Relaxed structures from a DFT study of O2 adsorbed on W(110)

They can include metastable forms and reference structures, such as a clean host or a free molecule. Learned potentials proposed many of the starting structures, and made any amorphous part.

A slab (O2W64), relaxed in rev-vdW-DF2 with the first 32 atoms held:
66
Lattice="10.9878 0 0 -3.6626 10.3594 0 0 0 25" pbc="T T F"
W 0 0 6
W 2.747 0 6
W 5.494 0 6
W 8.241 0 6
W -0.916 2.59 6
W 1.831 2.59 6
W 4.578 2.59 6
W 7.325 2.59 6
W -1.831 5.18 6
W 0.916 5.18 6
W 3.663 5.18 6
W 6.41 5.18 6
W -2.747 7.769 6
W 0 7.769 6
W 2.747 7.769 6
W 5.494 7.769 6
W 0.916 1.295 8.243
W 3.663 1.295 8.243
W 6.41 1.295 8.243
W 9.156 1.295 8.243
W 0 3.885 8.243
W 2.747 3.885 8.243
W 5.494 3.885 8.243
W 8.241 3.885 8.243
W -0.916 6.475 8.243
W 1.831 6.475 8.243
W 4.578 6.475 8.243
W 7.325 6.475 8.243
W -1.831 9.064 8.243
W 0.916 9.064 8.243
W 3.663 9.064 8.243
W 6.41 9.064 8.243
W 2.74 0.004 10.487
W 8.215 0.018 10.504
W 10.984 0.001 10.485
W -0.909 2.586 10.487
W 1.835 2.589 10.485
W 4.604 2.572 10.504
W 7.328 2.594 10.479
W -1.831 5.179 10.494
W 0.916 5.18 10.493
W 3.665 5.177 10.485
W 6.404 5.185 10.487
W -2.747 7.77 10.493
W 0 7.77 10.494
W 2.752 7.764 10.487
W 5.492 7.772 10.485
W 1.828 10.355 10.479
W 3.639 1.29 12.641
W 9.18 1.3 12.641
W 5.491 3.909 12.641
W 8.254 3.903 12.629
W 0.903 9.046 12.628
W 3.666 9.04 12.641
W 0.916 1.295 12.655
W 0.009 3.885 12.656
W 2.749 3.884 12.653
W -0.916 6.475 12.662
W 1.834 6.466 12.656
W 4.578 6.475 12.655
W 7.322 6.483 12.655
W -1.84 9.065 12.655
W 6.408 9.066 12.653
W 6.41 1.294 12.915
O 6.408 1.289 14.75
O 6.406 1.282 16.031

A slab (O2W64), relaxed in rev-vdW-DF2 with the first 32 atoms held:
66
Lattice="10.9878 0 0 -3.6626 10.3594 0 0 0 25" pbc="T T F"
W 0 0 6
W 2.747 0 6
W 5.494 0 6
W 8.241 0 6
W -0.916 2.59 6
W 1.831 2.59 6
W 4.578 2.59 6
W 7.325 2.59 6
W -1.831 5.18 6
W 0.916 5.18 6
W 3.663 5.18 6
W 6.41 5.18 6
W -2.747 7.769 6
W 0 7.769 6
W 2.747 7.769 6
W 5.494 7.769 6
W 0.916 1.295 8.243
W 3.663 1.295 8.243
W 6.41 1.295 8.243
W 9.156 1.295 8.243
W 0 3.885 8.243
W 2.747 3.885 8.243
W 5.494 3.885 8.243
W 8.241 3.885 8.243
W -0.916 6.475 8.243
W 1.831 6.475 8.243
W 4.578 6.475 8.243
W 7.325 6.475 8.243
W -1.831 9.064 8.243
W 0.916 9.064 8.243
W 3.663 9.064 8.243
W 6.41 9.064 8.243
W 2.743 0.003 10.489
W 5.464 0.022 10.501
W 10.98 0.006 10.497
W -0.909 2.593 10.488
W 1.856 2.575 10.504
W 4.582 2.602 10.467
W 7.331 2.588 10.482
W -1.83 5.182 10.489
W 0.917 5.178 10.486
W 3.656 5.188 10.491
W 6.411 5.188 10.493
W 0.012 7.763 10.478
W 2.746 7.777 10.487
W 5.485 7.774 10.482
W 8.237 7.772 10.498
W 4.577 10.356 10.489
W 6.406 1.304 12.645
W 9.08 1.353 12.643
W 2.728 3.906 12.643
W 5.481 3.895 12.619
W -0.914 6.467 12.649
W 7.32 6.467 12.639
W -1.773 9.009 12.637
W 0.925 9.046 12.639
W 0.866 1.302 12.693
W -0.002 3.876 12.655
W 8.239 3.893 12.658
W 1.83 6.478 12.656
W 4.573 6.494 12.652
W 3.686 9.075 12.652
W 6.405 9.086 12.709
W 3.669 1.315 13.04
O -3.113 9.972 13.854
O 3.561 1.218 14.769
